Relaxed structures from a DFT study of Co at the coincidence interface of Cu(111) with β-Si3N4(0001)

They can include metastable forms and reference structures, such as a clean host or a free molecule. Learned potentials proposed many of the starting structures, and made any amorphous part.

A periodic cell (CoCu59N32Si24, net moment 1.3 μB), relaxed in r2SCAN with the first 23 atoms held:
116
Lattice="7.5849 0 0 -3.7924 6.5687 0 0 0 25.8632" pbc="T T T"
N 2.398 0.211 22.353
N 6.218 1.977 22.353
Si 0.215 2.674 22.405
N 0.006 4.386 22.438
N 2.779 4.402 22.353
Si -1.581 5.061 22.405
Si 1.384 5.423 22.405
Si 2.376 1.151 23.797
Si 5.415 1.488 23.797
N 1.024 2.183 23.835
N 3.799 2.197 23.798
Si 3.604 3.951 23.797
N -2.411 4.607 23.835
N 1.406 6.37 23.835
Cu 0.073 2.855 25.473
Cu -1.353 5.094 25.473
Cu 1.299 5.21 25.473
Cu 3.699 0.677 25.832
Cu 5.165 2.87 25.832
Cu 2.532 3.043 25.832
Cu 1.276 0.68 25.851
Cu 6.373 0.77 25.851
Cu 3.747 5.14 25.851
Cu 0.004 4.39 1.671
Cu 0.003 0.01 2.01
Cu 5.051 0 1.954
Cu -1.218 2.217 1.97
Cu 1.265 2.212 1.951
Cu 3.796 2.201 1.987
Cu -2.51 4.385 1.95
Cu 2.495 4.417 1.968
Cu -1.264 6.532 1.97
Cu 0.003 1.481 4.034
Cu 2.521 1.465 4.018
Cu 5.064 1.473 4.021
Cu -1.25 3.678 3.986
Cu 1.242 3.674 3.983
Cu 3.788 3.673 4.018
Cu -2.527 5.846 4.034
Cu 0.001 5.833 3.991
Cu 2.518 5.854 4.035
Cu 1.255 0.748 6.088
Cu 3.788 0.742 6.074
Cu 6.318 0.748 6.09
Cu -0.007 2.945 6.083
Cu 2.513 2.94 6.062
Cu 5.056 2.944 6.069
Cu -1.266 5.125 6.084
Cu 1.253 5.125 6.087
Cu 3.787 5.131 6.089
Cu 5.054 0.028 8.143
Cu 1.251 2.206 8.136
Cu 3.777 2.215 8.123
Cu 5.039 4.407 8.138
Cu -0.013 0.021 8.164
Cu 2.509 0.03 8.156
Cu 6.303 2.207 8.152
Cu -0.012 4.404 8.151
Cu 2.525 4.4 8.151
Cu -0.034 1.5 10.232
Cu 2.516 1.508 10.216
Cu 5.018 1.486 10.223
Cu -1.277 3.695 10.176
Cu 1.234 3.667 10.176
Cu 3.792 3.666 10.217
Cu 2.495 5.841 10.248
Cu -2.525 5.869 10.239
Cu -0.001 5.86 10.179
Cu 3.774 0.675 12.249
Cu 1.171 0.889 12.245
Cu 2.443 2.995 12.245
Cu 3.936 5.137 12.245
Co 6.229 0.669 12.257
Cu 5.148 2.996 12.254
N 0.018 4.405 13.471
N 2.416 0.163 13.636
N 6.247 2.023 13.65
Si 0.285 2.676 13.606
N 2.716 4.397 13.646
Si -1.622 5.011 13.604
Si 1.39 5.529 13.583
N 3.794 2.195 14.982
Si 2.413 1.147 15.065
Si 5.388 1.522 15.079
N 1.028 2.186 15.112
Si 3.578 3.915 15.067
N -2.414 4.597 15.111
N 1.402 6.377 15.121
N 2.392 0.226 16.543
N 6.203 1.972 16.549
N 0.005 4.386 16.518
N 2.793 4.394 16.546
Si 0.202 2.672 16.552
Si -1.58 5.072 16.55
Si 1.393 5.414 16.551
Si 2.41 1.167 17.997
Si 5.382 1.509 18.001
N 1.007 2.181 18.009
N 3.797 2.195 17.986
Si 3.6 3.911 17.998
N -2.405 4.62 18.009
N 1.414 6.355 18.011
N 2.39 0.224 19.454
N 6.209 1.963 19.457
Si 0.205 2.671 19.468
N 0.006 4.386 19.469
N 2.794 4.4 19.456
Si -1.579 5.07 19.468
Si 1.391 5.415 19.468
Si 2.408 1.169 20.907
Si 5.383 1.506 20.908
N 1.009 2.185 20.924
N 3.798 2.196 20.93
Si 3.604 3.913 20.907
N -2.402 4.617 20.924
N 1.41 6.355 20.924

A periodic cell (CoCu59N32Si24, net moment 1.8 μB), relaxed in r2SCAN with the first 23 atoms held:
116
Lattice="7.5849 0 0 -3.7924 6.5687 0 0 0 25.8632" pbc="T T T"
N 2.398 0.211 22.353
N 6.218 1.977 22.353
Si 0.215 2.674 22.405
N 0.006 4.386 22.438
N 2.779 4.402 22.353
Si -1.581 5.061 22.405
Si 1.384 5.423 22.405
Si 2.376 1.151 23.797
Si 5.415 1.488 23.797
N 1.024 2.183 23.835
N 3.799 2.197 23.798
Si 3.604 3.951 23.797
N -2.411 4.607 23.835
N 1.406 6.37 23.835
Cu 0.073 2.855 25.473
Cu -1.353 5.094 25.473
Cu 1.299 5.21 25.473
Cu 3.699 0.677 25.832
Cu 5.165 2.87 25.832
Cu 2.532 3.043 25.832
Cu 1.276 0.68 25.851
Cu 6.373 0.77 25.851
Cu 3.747 5.14 25.851
Cu 0.006 4.379 1.671
Cu 0.005 0.001 2.011
Cu -1.218 2.207 1.972
Cu 1.266 2.203 1.951
Cu 3.797 2.189 1.986
Cu -2.51 4.375 1.952
Cu 2.497 4.406 1.971
Cu -1.264 6.521 1.968
Cu 1.26 6.557 1.951
Cu 2.523 1.447 4.02
Cu 0.006 1.463 4.036
Cu 5.067 1.453 4.019
Cu -1.248 3.658 3.987
Cu 1.245 3.653 3.986
Cu 3.79 3.653 4.019
Cu -2.524 5.826 4.035
Cu 0.004 5.811 3.986
Cu 2.52 5.835 4.035
Cu 1.256 0.718 6.089
Cu 3.792 0.71 6.067
Cu 6.322 0.719 6.091
Cu -0.005 2.917 6.086
Cu 2.517 2.914 6.068
Cu 5.059 2.916 6.07
Cu -1.262 5.096 6.082
Cu 1.257 5.096 6.087
Cu 3.788 5.103 6.091
Cu 1.253 2.171 8.134
Cu 3.784 2.175 8.117
Cu 5.044 4.372 8.138
Cu -1.278 6.56 8.148
Cu 1.265 6.558 8.142
Cu 6.308 2.168 8.156
Cu -0.005 4.366 8.152
Cu 2.527 4.366 8.164
Cu 3.782 6.555 8.171
Cu 5.021 1.441 10.214
Cu -0.023 1.463 10.241
Cu 2.519 1.46 10.199
Cu -1.269 3.649 10.171
Cu 1.241 3.619 10.2
Cu 3.8 3.616 10.219
Cu -2.519 5.825 10.232
Cu -0.003 5.814 10.177
Cu 2.5 5.794 10.259
Cu 6.248 0.602 12.243
Cu 3.79 0.653 12.241
Cu 1.193 0.844 12.235
Cu 3.953 5.103 12.242
Co 2.474 2.977 12.272
Cu 5.153 2.957 12.25
N -0.003 4.407 13.492
N 6.276 2.037 13.64
Si 0.31 2.684 13.6
N 2.693 4.384 13.648
Si -1.635 5.025 13.608
Si 1.357 5.505 13.603
N 2.435 0.169 13.651
N 3.806 2.203 14.969
Si 2.423 1.154 15.074
Si 5.412 1.538 15.06
N 1.041 2.193 15.119
Si 3.572 3.919 15.075
N -2.429 4.615 15.113
N 1.413 6.388 15.113
N 2.401 0.232 16.548
N 6.208 1.979 16.545
N 0.004 4.395 16.513
N 2.787 4.399 16.55
Si 0.207 2.679 16.551
Si -1.582 5.08 16.551
Si 1.391 5.424 16.55
Si 2.412 1.173 18.001
Si 5.384 1.516 17.997
N 1.009 2.187 18.01
N 3.799 2.202 17.982
Si 3.599 3.918 18
N -2.406 4.627 18.008
N 1.416 6.363 18.009
N 2.391 0.229 19.456
N 6.209 1.967 19.455
Si 0.205 2.675 19.469
N 0.006 4.39 19.467
N 2.794 4.405 19.456
Si -1.579 5.074 19.468
Si 1.391 5.42 19.468
Si 2.408 1.171 20.909
Si 5.383 1.508 20.907
N 1.009 2.187 20.923
N 3.798 2.199 20.928
Si 3.604 3.916 20.908
N -2.402 4.62 20.922
N 1.41 6.357 20.924

A periodic cell (CoCu59N32Si24, net moment 1.8 μB), relaxed in r2SCAN with the first 23 atoms held:
116
Lattice="7.5849 0 0 -3.7924 6.5687 0 0 0 25.8632" pbc="T T T"
N 2.398 0.211 22.353
N 6.218 1.977 22.353
Si 0.215 2.674 22.405
N 0.006 4.386 22.438
N 2.779 4.402 22.353
Si -1.581 5.061 22.405
Si 1.384 5.423 22.405
Si 2.376 1.151 23.797
Si 5.415 1.488 23.797
N 1.024 2.183 23.835
N 3.799 2.197 23.798
Si 3.604 3.951 23.797
N -2.411 4.607 23.835
N 1.406 6.37 23.835
Cu 0.073 2.855 25.473
Cu -1.353 5.094 25.473
Cu 1.299 5.21 25.473
Cu 3.699 0.677 25.832
Cu 5.165 2.87 25.832
Cu 2.532 3.043 25.832
Cu 1.276 0.68 25.851
Cu 6.373 0.77 25.851
Cu 3.747 5.14 25.851
Cu 0.003 4.385 1.671
Cu 1.262 2.209 1.949
Cu 0.003 0.006 2.01
Cu -1.22 2.213 1.972
Cu 3.796 2.196 1.986
Cu -2.513 4.381 1.951
Cu 2.494 4.412 1.969
Cu -1.266 6.528 1.968
Cu 1.257 6.563 1.951
Cu 0.001 1.474 4.034
Cu 2.517 1.458 4.016
Cu 5.062 1.464 4.02
Cu -1.252 3.67 3.987
Cu 1.239 3.665 3.983
Cu 3.785 3.665 4.019
Cu -2.528 5.838 4.034
Cu -0.002 5.824 3.986
Cu 2.515 5.847 4.033
Cu 1.249 0.735 6.088
Cu 3.784 0.729 6.066
Cu 6.315 0.737 6.089
Cu -0.011 2.933 6.085
Cu 2.51 2.929 6.064
Cu 5.054 2.933 6.07
Cu -1.269 5.114 6.085
Cu 1.249 5.113 6.081
Cu 3.783 5.121 6.086
Cu 5.048 0.011 8.137
Cu 1.246 2.191 8.134
Cu 3.776 2.197 8.117
Cu -0.017 4.389 8.146
Cu 5.033 4.396 8.138
Cu 2.505 0.02 8.154
Cu 7.564 0.007 8.174
Cu 6.3 2.189 8.157
Cu 2.521 4.387 8.15
Cu -0.031 1.491 10.244
Cu 2.516 1.498 10.216
Cu 5.014 1.468 10.218
Cu 3.792 3.646 10.216
Cu -1.282 3.677 10.172
Cu 1.228 3.656 10.171
Cu -0.017 5.841 10.17
Cu -2.529 5.856 10.236
Co 2.483 5.829 10.255
Cu 3.787 0.64 12.244
Cu 6.24 0.613 12.249
Cu 1.184 0.873 12.244
Cu 2.433 2.99 12.242
Cu 3.953 5.115 12.244
Cu 5.143 2.974 12.252
N 0.004 4.394 13.488
N 2.429 0.162 13.643
N 6.25 2.04 13.649
Si 0.284 2.667 13.611
N 2.712 4.401 13.648
Si -1.632 5.014 13.608
Si 1.364 5.493 13.609
N 3.799 2.2 14.98
Si 2.42 1.15 15.068
Si 5.399 1.533 15.071
N 1.034 2.185 15.117
Si 3.577 3.918 15.07
N -2.42 4.604 15.116
N 1.404 6.383 15.114
N 2.399 0.228 16.546
N 6.206 1.973 16.549
N 0.006 4.389 16.516
N 2.791 4.398 16.547
Si 0.204 2.674 16.553
Si -1.579 5.075 16.552
Si 1.392 5.419 16.552
Si 2.412 1.169 17.999
Si 5.383 1.513 18
N 1.009 2.183 18.011
N 3.798 2.199 17.985
Si 3.6 3.915 17.999
N -2.405 4.623 18.01
N 1.414 6.359 18.01
N 2.391 0.226 19.455
N 6.21 1.965 19.457
Si 0.206 2.673 19.469
N 0.006 4.388 19.468
N 2.794 4.403 19.456
Si -1.579 5.072 19.468
Si 1.391 5.418 19.468
Si 2.408 1.17 20.908
Si 5.383 1.507 20.908
N 1.009 2.186 20.924
N 3.798 2.197 20.93
Si 3.604 3.915 20.908
N -2.402 4.618 20.923
N 1.41 6.356 20.924

A periodic cell (CoCu59N32Si24, net moment 1.8 μB), relaxed in r2SCAN with the first 23 atoms held:
116
Lattice="7.5849 0 0 -3.7924 6.5687 0 0 0 25.8632" pbc="T T T"
N 2.398 0.211 22.353
N 6.218 1.977 22.353
Si 0.215 2.674 22.405
N 0.006 4.386 22.438
N 2.779 4.402 22.353
Si -1.581 5.061 22.405
Si 1.384 5.423 22.405
Si 2.376 1.151 23.797
Si 5.415 1.488 23.797
N 1.024 2.183 23.835
N 3.799 2.197 23.798
Si 3.604 3.951 23.797
N -2.411 4.607 23.835
N 1.406 6.37 23.835
Cu 0.073 2.855 25.473
Cu -1.353 5.094 25.473
Cu 1.299 5.21 25.473
Cu 3.699 0.677 25.832
Cu 5.165 2.87 25.832
Cu 2.532 3.043 25.832
Cu 1.276 0.68 25.851
Cu 6.373 0.77 25.851
Cu 3.747 5.14 25.851
Cu 0.003 4.388 1.67
Cu 1.263 2.211 1.95
Cu 0.004 0.009 2.011
Cu -1.22 2.216 1.971
Cu 3.796 2.199 1.986
Cu -2.512 4.384 1.95
Cu 2.494 4.415 1.969
Cu -1.265 6.531 1.97
Cu 1.257 6.566 1.952
Cu 0.002 1.48 4.034
Cu 2.519 1.464 4.018
Cu 5.063 1.47 4.02
Cu -1.252 3.675 3.985
Cu 1.24 3.671 3.982
Cu 3.786 3.671 4.018
Cu -2.528 5.844 4.034
Cu 0 5.829 3.988
Cu 2.516 5.853 4.034
Cu 1.251 0.743 6.087
Cu 3.785 0.737 6.067
Cu 6.316 0.744 6.091
Cu -0.01 2.942 6.082
Cu 2.511 2.939 6.064
Cu 5.054 2.94 6.068
Cu -1.268 5.121 6.082
Cu 1.252 5.121 6.085
Cu 3.784 5.128 6.09
Cu 5.048 0.024 8.139
Cu 1.248 2.203 8.134
Cu 3.776 2.208 8.118
Cu -0.016 4.398 8.147
Cu 5.037 4.404 8.136
Cu 2.505 0.025 8.151
Cu 7.569 0.021 8.17
Cu 6.302 2.202 8.159
Cu 2.524 4.399 8.157
Cu -0.027 1.506 10.242
Co 2.518 1.514 10.209
Cu 5.019 1.474 10.22
Cu -1.278 3.691 10.18
Cu 1.229 3.673 10.172
Cu 3.799 3.656 10.217
Cu 2.502 5.837 10.244
Cu -2.523 5.868 10.239
Cu -0.009 5.855 10.17
Cu 6.233 0.611 12.245
Cu 3.775 0.658 12.247
Cu 1.188 0.88 12.243
Cu 2.441 2.988 12.238
Cu 3.941 5.124 12.247
Cu 5.132 2.975 12.252
N 0.008 4.393 13.483
N 2.422 0.154 13.646
N 6.249 2.042 13.646
Si 0.283 2.667 13.612
N 2.711 4.395 13.649
Si -1.631 5.006 13.608
Si 1.369 5.494 13.608
N 3.798 2.194 14.98
Si 2.419 1.144 15.069
Si 5.399 1.531 15.07
N 1.034 2.183 15.115
Si 3.576 3.913 15.07
N -2.419 4.597 15.116
N 1.406 6.381 15.115
N 2.396 0.225 16.547
N 6.207 1.971 16.548
N 0.006 4.388 16.515
N 2.791 4.394 16.547
Si 0.205 2.672 16.553
Si -1.58 5.072 16.552
Si 1.393 5.417 16.552
Si 2.412 1.167 17.999
Si 5.384 1.511 18
N 1.009 2.182 18.01
N 3.799 2.196 17.985
Si 3.6 3.912 18
N -2.405 4.62 18.01
N 1.415 6.357 18.01
N 2.391 0.225 19.456
N 6.21 1.964 19.456
Si 0.206 2.672 19.469
N 0.006 4.386 19.468
N 2.795 4.402 19.456
Si -1.579 5.071 19.469
Si 1.391 5.417 19.468
Si 2.408 1.169 20.908
Si 5.383 1.506 20.908
N 1.009 2.185 20.923
N 3.798 2.197 20.929
Si 3.604 3.914 20.908
N -2.402 4.618 20.923
N 1.41 6.356 20.924

A periodic cell (CoCu59N32Si24, net moment 2 μB), relaxed in r2SCAN with the first 23 atoms held:
116
Lattice="7.5849 0 0 -3.7924 6.5687 0 0 0 25.8632" pbc="T T T"
N 2.398 0.211 22.353
N 6.218 1.977 22.353
Si 0.215 2.674 22.405
N 0.006 4.386 22.438
N 2.779 4.402 22.353
Si -1.581 5.061 22.405
Si 1.384 5.423 22.405
Si 2.376 1.151 23.797
Si 5.415 1.488 23.797
N 1.024 2.183 23.835
N 3.799 2.197 23.798
Si 3.604 3.951 23.797
N -2.411 4.607 23.835
N 1.406 6.37 23.835
Cu 0.073 2.855 25.473
Cu -1.353 5.094 25.473
Cu 1.299 5.21 25.473
Cu 3.699 0.677 25.832
Cu 5.165 2.87 25.832
Cu 2.532 3.043 25.832
Cu 1.276 0.68 25.851
Cu 6.373 0.77 25.851
Cu 3.747 5.14 25.851
Cu 0.003 4.385 1.67
Cu 0.003 0.007 2.01
Cu -1.22 2.214 1.972
Cu 1.263 2.209 1.95
Cu 3.796 2.196 1.986
Cu -2.512 4.381 1.951
Cu 2.495 4.412 1.97
Cu -1.266 6.528 1.969
Cu 1.257 6.563 1.951
Cu 0.001 1.474 4.033
Cu 2.519 1.459 4.019
Cu 5.063 1.464 4.019
Cu -1.252 3.67 3.987
Cu 1.24 3.665 3.984
Cu 3.786 3.664 4.019
Cu -2.529 5.838 4.034
Cu -0.001 5.824 3.986
Cu 2.516 5.848 4.034
Cu 1.25 0.737 6.088
Cu 3.786 0.729 6.067
Cu 6.315 0.737 6.09
Cu -0.011 2.933 6.083
Cu 2.509 2.931 6.069
Cu 5.053 2.932 6.068
Cu -1.267 5.114 6.083
Cu 1.251 5.113 6.084
Cu 3.781 5.12 6.088
Cu 2.503 0.017 8.148
Cu 5.048 0.011 8.138
Cu 1.245 2.193 8.144
Cu 3.774 2.198 8.118
Cu -0.012 4.384 8.148
Cu 5.037 4.396 8.133
Cu 7.566 0.007 8.164
Cu 6.298 2.19 8.155
Cu 2.519 4.386 8.168
Cu -0.033 1.49 10.241
Cu 2.528 1.492 10.212
Cu 5.021 1.463 10.218
Co 1.232 3.649 10.219
Cu 3.798 3.639 10.214
Cu -1.286 3.679 10.171
Cu -0.017 5.846 10.162
Cu 2.493 5.828 10.248
Cu -2.531 5.857 10.235
Cu 3.788 0.64 12.244
Cu 6.242 0.606 12.247
Cu 1.189 0.879 12.237
Cu 5.147 2.974 12.247
Cu 3.944 5.114 12.239
Cu 2.457 2.977 12.265
N 0.005 4.393 13.477
N 2.427 0.162 13.643
N 6.251 2.039 13.646
Si 0.283 2.666 13.609
Si -1.635 5.015 13.603
Si 1.364 5.495 13.61
N 2.713 4.404 13.653
N 3.799 2.2 14.979
Si 2.42 1.149 15.068
Si 5.398 1.533 15.07
N 1.034 2.185 15.114
Si 3.578 3.919 15.073
N -2.417 4.603 15.114
N 1.403 6.383 15.116
N 2.398 0.228 16.546
N 6.207 1.973 16.547
N 0.007 4.389 16.514
N 2.792 4.399 16.549
Si 0.205 2.674 16.552
Si -1.578 5.075 16.551
Si 1.393 5.419 16.553
Si 2.412 1.169 17.999
Si 5.384 1.513 18
N 1.009 2.183 18.01
N 3.799 2.199 17.985
Si 3.601 3.915 18
N -2.404 4.623 18.009
N 1.415 6.359 18.011
N 2.391 0.226 19.455
N 6.21 1.965 19.456
Si 0.206 2.673 19.469
N 0.007 4.388 19.468
N 2.795 4.403 19.456
Si -1.578 5.072 19.468
Si 1.391 5.418 19.469
Si 2.409 1.17 20.908
Si 5.383 1.507 20.908
N 1.009 2.186 20.923
N 3.799 2.197 20.929
Si 3.604 3.915 20.908
N -2.401 4.618 20.923
N 1.41 6.356 20.924

A periodic cell (CoCu60N32Si24, net moment 1.8 μB), relaxed in r2SCAN with the first 23 atoms held:
117
Lattice="7.5849 0 0 -3.7924 6.5687 0 0 0 25.8632" pbc="T T T"
N 2.398 0.211 22.353
N 6.218 1.977 22.353
Si 0.215 2.674 22.405
N 0.006 4.386 22.438
N 2.779 4.402 22.353
Si -1.581 5.061 22.405
Si 1.384 5.423 22.405
Si 2.376 1.151 23.797
Si 5.415 1.488 23.797
N 1.024 2.183 23.835
N 3.799 2.197 23.798
Si 3.604 3.951 23.797
N -2.411 4.607 23.835
N 1.406 6.37 23.835
Cu 0.073 2.855 25.473
Cu -1.353 5.094 25.473
Cu 1.299 5.21 25.473
Cu 3.699 0.677 25.832
Cu 5.165 2.87 25.832
Cu 2.532 3.043 25.832
Cu 1.276 0.68 25.851
Cu 6.373 0.77 25.851
Cu 3.747 5.14 25.851
Cu 0.001 4.375 1.659
Cu -1.217 2.206 1.948
Cu 1.264 2.2 1.928
Cu -2.514 4.371 1.933
Cu 2.491 4.404 1.946
Cu -1.268 6.514 1.948
Cu 1.256 6.552 1.925
Cu 3.793 2.186 1.968
Cu -3.79 6.565 1.991
Cu 1.243 3.644 3.947
Cu -1.252 3.651 3.947
Cu 0 5.802 3.944
Cu 2.517 1.44 3.986
Cu 5.062 1.445 3.972
Cu 0.004 1.457 3.986
Cu 3.78 3.645 3.985
Cu -2.532 5.82 3.998
Cu 2.513 5.822 3.983
Cu 1.242 0.715 6.039
Cu 3.787 0.705 6.007
Cu 6.324 0.695 5.999
Cu -0.003 2.901 6.016
Cu 2.513 2.9 6.04
Cu 5.049 2.9 6.004
Cu -1.274 5.089 6.015
Cu 1.255 5.078 6.02
Cu 3.77 5.094 6.036
Cu 6.314 2.102 8.012
Cu -0.018 4.346 8.035
Cu 5.009 4.365 8.034
Cu 1.291 6.545 8.02
Cu 2.489 0.001 8.053
Cu 1.244 2.163 8.11
Cu 3.788 2.156 8.082
Cu 2.509 4.347 8.131
Cu 3.785 6.528 8.131
Cu -1.354 3.495 9.908
Cu 0.032 5.886 9.937
Cu 5.033 1.395 10.147
Cu -0.014 1.409 10.204
Cu 2.516 1.478 10.185
Cu 1.166 3.642 10.166
Cu 3.772 3.598 10.182
Cu -2.468 5.792 10.199
Cu 2.525 5.774 10.227
Co -0.691 4.658 11.739
Cu 3.792 0.565 12.195
Cu 6.267 0.569 12.231
Cu 1.215 0.858 12.241
Cu 5.151 2.85 12.176
Cu 2.432 2.99 12.231
Cu 4.023 5.064 12.23
Si 0.309 2.626 13.643
N 0.028 4.39 13.598
N 2.762 4.404 13.65
Si 1.42 5.508 13.633
N 2.438 0.199 13.705
N 6.273 2.007 13.656
Si -1.626 5.077 13.739
N 3.826 2.209 15.023
Si 2.447 1.175 15.119
Si 5.42 1.534 15.085
Si 3.579 3.915 15.096
N 1.426 6.385 15.14
N 1.055 2.197 15.157
N -2.423 4.608 15.177
N 0.011 4.398 16.544
N 2.413 0.234 16.581
N 6.221 1.979 16.566
Si 0.214 2.683 16.582
N 2.79 4.397 16.567
Si -1.569 5.084 16.602
Si 1.399 5.425 16.575
Si 2.42 1.177 18.027
Si 5.391 1.519 18.013
N 1.019 2.191 18.033
N 3.806 2.204 18.005
Si 3.601 3.917 18.018
N -2.406 4.627 18.038
N 1.421 6.367 18.026
N 2.396 0.228 19.473
N 6.215 1.971 19.468
Si 0.209 2.679 19.484
N 0.008 4.393 19.48
N 2.793 4.406 19.468
Si -1.575 5.076 19.489
Si 1.393 5.422 19.48
Si 2.412 1.174 20.919
Si 5.383 1.51 20.914
N 1.014 2.189 20.931
N 3.8 2.2 20.934
Si 3.604 3.915 20.915
N -2.403 4.617 20.931
N 1.411 6.361 20.93

A slab (CoCu59N32Si24, net moment 1.9 μB), relaxed in r2SCAN with the first 23 atoms held:
116
Lattice="7.5849 0 0 -3.7924 6.5687 0 0 0 37.65" pbc="T T F"
N 2.398 0.211 15.464
N 6.218 1.977 15.464
Si 0.215 2.674 15.516
N 0.006 4.386 15.549
N 2.779 4.402 15.464
Si -1.581 5.061 15.516
Si 1.384 5.423 15.516
Si 2.376 1.151 16.909
Si 5.415 1.488 16.909
N 1.024 2.183 16.947
N 3.798 2.197 16.91
Si 3.604 3.951 16.909
N -2.411 4.607 16.947
N 1.406 6.37 16.947
Cu 0.073 2.856 18.585
Cu -1.353 5.094 18.585
Cu 1.298 5.21 18.585
Cu 3.698 0.677 18.944
Cu 5.165 2.87 18.944
Cu 2.532 3.043 18.944
Cu 1.276 0.68 18.962
Cu 6.373 0.77 18.962
Cu 3.747 5.14 18.962
N 0.006 4.387 6.497
N 2.367 0.26 6.713
N 6.191 1.926 6.712
N 2.837 4.405 6.712
Si -0.025 2.71 6.967
Si 1.474 5.198 6.966
Si -1.43 5.252 6.967
Si 2.404 1.184 8.116
Si 5.373 1.495 8.116
Si 3.619 3.911 8.116
N 3.799 2.197 8.157
N 1.031 2.27 8.218
N -2.34 4.557 8.218
N 1.327 6.333 8.218
N 2.35 0.248 9.641
N 6.21 1.917 9.641
N 0.006 4.387 9.644
N 2.835 4.426 9.64
Si 0.184 2.659 9.695
Si -1.579 5.096 9.695
Si 1.413 5.405 9.695
Si 2.412 1.171 11.101
Si 5.38 1.509 11.101
N 1.013 2.193 11.132
N 3.798 2.197 11.111
Si 3.603 3.911 11.101
N -2.397 4.611 11.131
N 1.402 6.356 11.131
N 2.387 0.226 12.563
N 6.211 1.96 12.563
Si 0.203 2.672 12.588
N 0.006 4.386 12.589
N 2.797 4.405 12.563
Si -1.577 5.072 12.588
Si 1.392 5.414 12.588
Si 2.409 1.169 14.017
Si 5.383 1.508 14.017
N 1.011 2.185 14.038
N 3.798 2.197 14.043
Si 3.603 3.913 14.017
N -2.403 4.617 14.038
N 1.41 6.357 14.038
Cu 0.004 4.386 20.653
Cu -1.215 2.214 20.94
Cu 1.266 2.209 20.926
Cu -2.513 4.382 20.927
Cu 2.494 4.415 20.94
Cu -1.267 6.527 20.939
Cu 1.257 6.566 20.927
Cu 0.004 0.008 20.982
Cu 3.797 2.196 20.958
Cu 0 1.477 23.006
Cu 2.521 1.459 22.986
Cu 5.067 1.471 22.989
Cu -1.252 3.669 22.958
Cu 1.244 3.669 22.956
Cu 3.782 3.668 22.988
Cu -2.529 5.842 23.007
Cu -0.002 5.83 22.96
Cu 2.519 5.85 23.005
Cu 3.791 0.736 25.035
Cu -0.004 2.937 25.05
Cu 2.515 2.929 25.034
Cu 5.052 2.938 25.036
Cu 1.253 5.12 25.049
Cu 1.252 0.741 25.058
Cu 6.317 0.736 25.065
Cu -1.267 5.115 25.05
Cu 3.789 5.124 25.064
Cu 2.517 0.013 27.101
Cu 5.044 0.01 27.114
Cu 7.575 0.013 27.144
Cu -1.273 2.206 27.101
Cu 1.252 2.202 27.11
Cu 3.781 2.2 27.095
Cu -2.535 4.393 27.113
Cu -0.011 4.392 27.125
Cu 2.515 4.391 27.102
Cu 5.06 1.465 29.14
Cu 3.776 3.683 29.139
Cu -0.015 1.513 29.188
Co 2.505 1.467 29.152
Cu -1.262 3.672 29.189
Cu 1.235 3.673 29.19
Cu -2.508 5.837 29.187
Cu -0.017 5.835 29.189
Cu 2.484 5.834 29.184
Cu 1.244 0.741 31.142
Cu 6.307 0.739 31.139
Cu 3.777 0.777 31.135
Cu 2.545 2.912 31.135
Cu 5.002 2.908 31.123
Cu 3.78 5.125 31.137
